Relaxed crystal structures

ZrSn2O6 (P-31m), relaxed in r2SCAN:
{"group": "P-31m", "cell": {"a": 5.266, "c": 4.579}, "sites": [["Zr", "1a", 0, 0, 0], ["Sn", "2d", "1/3", "2/3", 0.5], ["O", "6k", 0.3358, 0, 0.2594]]}

Ba3SrSn2O6 (P-3m1), relaxed in r2SCAN:
{"group": "P-3m1", "cell": {"a": 6.256, "c": 7.099}, "sites": [["Ba", "1a", 0, 0, 0], ["Ba", "2d", "1/3", "2/3", 0.3818], ["Sr", "1b", 0, 0, 0.5], ["Sn", "2d", "1/3", "2/3", 0.8617], ["O", "6i", 0.1772, 0.8228, 0.7043]]}
